Relaxed structures: P-3m1 Ge2As2Te5(0001) on I4/mmm BaO2(110)

8 cells of Ge2As2Te5(0001) on 6 of BaO2(110), with [1-100] along [001]; the film is strained by −2.2% and −4.3% in the plane and +3.4% along its normal. The learned potential PET-MAD placed the film on the substrate, for up to three pairs of terminations. DFT then relaxed up to 6 Å on each side of the interface, with the rest of the substrate held and the rest of the film rigid, and the same atoms of each slab alone.

The interface (32 As, 42 Ba, 32 Ge, 84 O and 80 Te atoms), relaxed in r2SCAN+rVV10:
270
Lattice="-5.3543 4.2127 0 -9.9437 -12.6382 0 0 0 64" pbc="T T F"
O -12.035 -10.99 6.527
O -8.866 -10.077 6.529
Ba -10.963 -8.429 6.519
O -13.055 -6.778 6.527
O -8.721 -6.778 6.527
O -9.886 -5.864 6.529
O -5.551 -5.864 6.529
Ba -11.983 -4.216 6.519
Ba -7.648 -4.216 6.519
O -9.741 -2.565 6.527
O -5.406 -2.565 6.527
O -6.571 -1.651 6.529
O -2.237 -1.651 6.529
Ba -8.668 -0.003 6.519
Ba -4.334 -0.004 6.519
O -6.426 1.648 6.527
O -3.257 2.562 6.529
Ba -5.354 4.209 6.519
O -10.38 -8.884 9.131
O -11.547 -7.967 9.136
O -7.212 -7.967 9.136
O -11.399 -4.671 9.131
O -7.065 -4.671 9.131
O -8.232 -3.755 9.136
O -3.898 -3.755 9.136
O -8.085 -0.458 9.131
O -3.75 -0.458 9.131
O -4.918 0.458 9.136
O -0.583 0.458 9.136
O -4.77 3.755 9.131
Ba -13.641 -6.323 9.164
Ba -9.307 -6.323 9.164
Ba -10.327 -2.11 9.164
Ba -5.992 -2.11 9.164
Ba -7.012 2.102 9.164
Ba -2.678 2.102 9.164
O -8.872 -10.071 11.847
Ba -10.964 -8.425 11.847
Ba -6.629 -8.425 11.847
O -13.055 -6.78 11.847
O -8.721 -6.78 11.847
O -9.892 -5.859 11.847
O -5.557 -5.859 11.847
Ba -7.649 -4.213 11.847
Ba -3.315 -4.213 11.847
O -9.741 -2.567 11.847
O -5.406 -2.567 11.847
O -6.577 -1.646 11.847
O -2.243 -1.646 11.847
Ba -4.334 0 11.847
Ba 0 0 11.847
O -6.426 1.646 11.847
O -2.092 1.646 11.847
O -3.263 2.567 11.847
Ba -8.286 -10.532 14.528
O -10.378 -8.886 14.528
O -11.549 -7.965 14.528
O -7.215 -7.965 14.528
Ba -9.306 -6.319 14.528
Ba -4.972 -6.319 14.528
O -11.398 -4.673 14.528
O -7.064 -4.673 14.528
O -8.235 -3.752 14.528
O -3.9 -3.752 14.528
Ba -5.992 -2.106 14.528
Ba -1.657 -2.106 14.528
O -8.083 -0.461 14.528
O -3.749 -0.461 14.528
O -4.92 0.461 14.528
O -0.586 0.461 14.528
Ba -2.677 2.106 14.528
O -4.769 3.752 14.528
O -8.872 -10.071 17.208
Ba -10.964 -8.425 17.208
Ba -6.629 -8.425 17.208
O -13.055 -6.78 17.208
O -8.721 -6.78 17.208
O -9.892 -5.859 17.208
O -5.557 -5.859 17.208
Ba -7.649 -4.213 17.208
Ba -3.315 -4.213 17.208
O -9.741 -2.567 17.208
O -5.406 -2.567 17.208
O -6.577 -1.646 17.208
O -2.243 -1.646 17.208
Ba -4.334 0 17.208
Ba 0 0 17.208
O -6.426 1.646 17.208
O -2.092 1.646 17.208
O -3.263 2.567 17.208
O -10.524 -12.171 19.903
Ba -12.623 -10.528 19.896
O -10.382 -8.887 19.904
O -11.536 -7.964 19.907
O -7.202 -7.971 19.912
Ba -13.638 -6.318 19.897
Ba -9.302 -6.32 19.895
O -11.395 -4.674 19.904
O -7.06 -4.667 19.904
O -8.228 -3.761 19.909
O -3.901 -3.757 19.903
Ba -10.324 -2.106 19.896
Ba -5.993 -2.103 19.896
Ba -1.661 -2.101 19.894
O -8.086 -0.449 19.905
O -3.759 -0.449 19.907
O -4.921 0.464 19.902
O -4.778 3.757 19.905
O -8.839 -10.063 22.548
O -13.189 -10.05 22.505
O -13.066 -6.792 22.503
O -8.712 -6.784 22.481
O -9.726 -2.552 22.495
O -5.403 -2.536 22.532
O -6.588 -1.665 22.515
O -2.249 -1.641 22.485
O -2.117 1.645 22.54
Ba -9.96 -12.623 22.551
Ba -10.947 -8.435 22.553
O -9.862 -5.873 22.572
O -5.548 -5.884 22.556
Ba -11.948 -4.236 22.557
Ba -7.627 -4.225 22.555
Ba -3.324 -4.199 22.551
Ba -4.364 0.027 22.553
O -6.443 1.669 22.554
Te -10.429 -10.501 25.842
Te -7.968 -7.293 25.849
Te -11.88 -6.782 25.845
Te -5.427 -4.144 25.838
Te -9.385 -3.611 25.846
Te -6.83 -0.474 25.842
Te -4.377 2.645 25.849
Te -2.913 -1.029 25.854
As -13.97 -7.706 27.436
As -5.038 -1.934 27.432
As -9.003 -1.376 27.436
As -2.551 1.215 27.437
As -6.454 1.734 27.439
As -10.095 -8.197 27.451
As -7.613 -5.031 27.454
As -11.551 -4.491 27.461
Te -8.256 -9.622 29.326
Te -12.173 -9.093 29.34
Te -5.767 -6.462 29.323
Te -9.689 -5.936 29.318
Te -7.203 -2.78 29.337
Te -3.282 -3.31 29.351
Te -0.79 -0.142 29.352
Te -4.712 0.378 29.359
Ge -10.377 -10.526 31.101
Ge -7.891 -7.366 31.101
Ge -11.811 -6.84 31.101
Ge -5.405 -4.207 31.101
Ge -9.325 -3.68 31.101
Ge -2.919 -1.047 31.101
Ge -6.839 -0.521 31.101
Ge -4.353 2.639 31.101
Te -10.016 -8.238 32.928
Te -13.936 -7.711 32.928
Te -7.53 -5.078 32.928
Te -11.45 -4.552 32.928
Te -5.044 -1.919 32.928
Te -8.964 -1.392 32.928
Te -2.558 1.241 32.928
Te -6.479 1.767 32.928
Ge -8.241 -9.652 34.754
Ge -12.161 -9.125 34.754
Ge -5.755 -6.492 34.754
Ge -9.675 -5.966 34.754
Ge -3.269 -3.333 34.754
Ge -7.189 -2.806 34.754
Ge -0.783 -0.173 34.754
Ge -4.703 0.353 34.754
Te -10.361 -10.526 36.506
Te -7.875 -7.367 36.506
Te -11.795 -6.84 36.506
Te -5.389 -4.207 36.506
Te -9.309 -3.681 36.506
Te -2.903 -1.048 36.506
Te -6.823 -0.521 36.506
Te -4.338 2.639 36.506
As -10.015 -8.26 38.425
As -13.936 -7.733 38.425
As -7.53 -5.1 38.425
As -11.45 -4.574 38.425
As -5.044 -1.941 38.425
As -8.964 -1.414 38.425
As -2.558 1.219 38.425
As -6.478 1.746 38.425
Te -8.213 -9.661 40.025
Te -12.133 -9.134 40.025
Te -5.727 -6.501 40.025
Te -9.647 -5.975 40.025
Te -3.241 -3.342 40.025
Te -7.161 -2.815 40.025
Te -0.755 -0.182 40.025
Te -4.675 0.344 40.025
Te -10.391 -10.508 43.292
Te -7.905 -7.348 43.292
Te -11.825 -6.821 43.292
Te -5.419 -4.189 43.292
Te -9.339 -3.662 43.292
Te -2.933 -1.029 43.292
Te -6.853 -0.502 43.292
Te -4.367 2.657 43.292
As -10.041 -8.235 44.894
As -13.961 -7.708 44.894
As -7.555 -5.075 44.894
As -11.475 -4.548 44.894
As -5.069 -1.915 44.894
As -8.989 -1.389 44.894
As -2.583 1.244 44.894
As -6.503 1.771 44.894
Te -8.241 -9.638 46.816
Te -12.161 -9.111 46.816
Te -5.755 -6.478 46.816
Te -9.675 -5.951 46.816
Te -3.269 -3.318 46.816
Te -7.189 -2.792 46.816
Te -0.783 -0.159 46.816
Te -4.703 0.368 46.816
Ge -10.377 -10.526 48.567
Ge -7.891 -7.366 48.567
Ge -11.811 -6.84 48.567
Ge -5.405 -4.207 48.567
Ge -9.325 -3.68 48.567
Ge -2.919 -1.047 48.567
Ge -6.839 -0.521 48.567
Ge -4.353 2.639 48.567
Te -10.016 -8.238 50.394
Te -13.936 -7.711 50.394
Te -7.53 -5.078 50.394
Te -11.45 -4.552 50.394
Te -5.044 -1.919 50.394
Te -8.964 -1.392 50.394
Te -2.558 1.241 50.394
Te -6.479 1.767 50.394
Ge -8.241 -9.652 52.22
Ge -12.161 -9.125 52.22
Ge -5.755 -6.492 52.22
Ge -9.675 -5.966 52.22
Ge -3.269 -3.333 52.22
Ge -7.189 -2.806 52.22
Ge -0.783 -0.173 52.22
Ge -4.703 0.353 52.22
Te -10.347 -10.534 53.972
Te -7.861 -7.374 53.972
Te -11.781 -6.848 53.972
Te -5.375 -4.215 53.972
Te -9.295 -3.688 53.972
Te -2.889 -1.055 53.972
Te -6.809 -0.529 53.972
Te -4.323 2.631 53.972
As -9.997 -8.272 55.847
As -13.917 -7.745 55.847
As -7.511 -5.112 55.847
As -11.431 -4.586 55.847
As -5.025 -1.953 55.847
As -8.945 -1.426 55.847
As -2.539 1.207 55.847
As -6.459 1.733 55.847
Te -8.188 -9.678 57.473
Te -12.108 -9.151 57.473
Te -5.702 -6.518 57.473
Te -9.622 -5.991 57.473
Te -3.216 -3.358 57.473
Te -7.136 -2.832 57.473
Te -0.73 -0.199 57.473
Te -4.65 0.328 57.473

The strained slab of P-3m1 Ge2As2Te5(0001) alone (32 As, 32 Ge and 80 Te atoms), relaxed in r2SCAN+rVV10:
144
Lattice="-5.3543 4.2127 0 -9.9437 -12.6382 0 0 0 44.8" pbc="T T F"
Te -10.412 -10.486 6.601
Te -7.927 -7.327 6.6
Te -11.847 -6.799 6.598
Te -5.44 -4.166 6.6
Te -9.36 -3.64 6.601
Te -2.954 -1.007 6.598
Te -6.874 -0.48 6.599
Te -4.389 2.679 6.6
As -10.063 -8.223 8.18
As -13.982 -7.697 8.18
As -7.576 -5.064 8.18
As -11.497 -4.537 8.18
As -5.09 -1.904 8.18
As -9.011 -1.377 8.18
As -2.605 1.255 8.18
As -6.526 1.782 8.18
Te -8.248 -9.63 10.088
Te -12.168 -9.104 10.088
Te -5.762 -6.471 10.088
Te -9.682 -5.944 10.088
Te -3.276 -3.311 10.088
Te -7.196 -2.785 10.088
Te -0.79 -0.152 10.088
Te -4.71 0.375 10.088
Ge -10.374 -10.531 11.844
Ge -7.888 -7.372 11.844
Ge -11.808 -6.845 11.844
Ge -5.402 -4.212 11.844
Ge -9.322 -3.685 11.844
Ge -2.916 -1.052 11.844
Ge -6.836 -0.526 11.844
Ge -4.35 2.634 11.844
Te -10.013 -8.243 13.67
Te -13.933 -7.716 13.67
Te -7.527 -5.083 13.67
Te -11.448 -4.557 13.67
Te -5.042 -1.924 13.67
Te -8.962 -1.397 13.67
Te -2.556 1.236 13.67
Te -6.476 1.762 13.67
Ge -8.238 -9.657 15.496
Ge -12.158 -9.13 15.496
Ge -5.752 -6.497 15.496
Ge -9.672 -5.971 15.496
Ge -3.266 -3.338 15.496
Ge -7.186 -2.811 15.496
Ge -0.78 -0.178 15.496
Ge -4.701 0.348 15.496
Te -10.358 -10.531 17.249
Te -7.872 -7.372 17.249
Te -11.792 -6.845 17.249
Te -5.386 -4.212 17.249
Te -9.306 -3.686 17.249
Te -2.901 -1.053 17.249
Te -6.821 -0.526 17.249
Te -4.335 2.633 17.249
As -10.013 -8.265 19.168
As -13.933 -7.738 19.168
As -7.527 -5.105 19.168
As -11.447 -4.579 19.168
As -5.041 -1.946 19.168
As -8.961 -1.419 19.168
As -2.555 1.214 19.168
As -6.475 1.74 19.168
Te -8.21 -9.666 20.768
Te -12.13 -9.139 20.768
Te -5.724 -6.507 20.768
Te -9.644 -5.98 20.768
Te -3.238 -3.347 20.768
Te -7.158 -2.82 20.768
Te -0.752 -0.187 20.768
Te -4.672 0.339 20.768
Te -10.388 -10.513 24.035
Te -7.902 -7.353 24.035
Te -11.822 -6.827 24.035
Te -5.416 -4.194 24.035
Te -9.336 -3.667 24.035
Te -2.93 -1.034 24.035
Te -6.85 -0.507 24.035
Te -4.364 2.652 24.035
As -10.038 -8.24 25.637
As -13.958 -7.713 25.637
As -7.552 -5.08 25.637
As -11.472 -4.553 25.637
As -5.066 -1.921 25.637
As -8.986 -1.394 25.637
As -2.58 1.239 25.637
As -6.5 1.766 25.637
Te -8.238 -9.643 27.559
Te -12.158 -9.116 27.559
Te -5.752 -6.483 27.559
Te -9.672 -5.957 27.559
Te -3.266 -3.324 27.559
Te -7.186 -2.797 27.559
Te -0.78 -0.164 27.559
Te -4.7 0.363 27.559
Ge -10.374 -10.531 29.31
Ge -7.888 -7.372 29.31
Ge -11.808 -6.845 29.31
Ge -5.402 -4.212 29.31
Ge -9.322 -3.685 29.31
Ge -2.916 -1.052 29.31
Ge -6.836 -0.526 29.31
Ge -4.35 2.634 29.31
Te -10.013 -8.243 31.137
Te -13.933 -7.716 31.137
Te -7.527 -5.083 31.137
Te -11.448 -4.557 31.137
Te -5.042 -1.924 31.137
Te -8.962 -1.397 31.137
Te -2.556 1.236 31.137
Te -6.476 1.762 31.137
Ge -8.238 -9.657 32.963
Ge -12.158 -9.13 32.963
Ge -5.752 -6.497 32.963
Ge -9.672 -5.971 32.963
Ge -3.266 -3.338 32.963
Ge -7.186 -2.811 32.963
Ge -0.78 -0.178 32.963
Ge -4.701 0.348 32.963
Te -10.344 -10.539 34.715
Te -7.858 -7.38 34.715
Te -11.778 -6.853 34.715
Te -5.372 -4.22 34.715
Te -9.292 -3.694 34.715
Te -2.886 -1.06 34.715
Te -6.806 -0.534 34.715
Te -4.32 2.626 34.715
As -9.994 -8.277 36.59
As -13.914 -7.751 36.59
As -7.508 -5.118 36.59
As -11.428 -4.591 36.59
As -5.022 -1.958 36.59
As -8.942 -1.431 36.59
As -2.536 1.202 36.59
As -6.456 1.728 36.59
Te -8.185 -9.683 38.215
Te -12.105 -9.156 38.215
Te -5.699 -6.523 38.215
Te -9.619 -5.997 38.215
Te -3.213 -3.364 38.215
Te -7.133 -2.837 38.215
Te -0.727 -0.204 38.215
Te -4.647 0.323 38.215
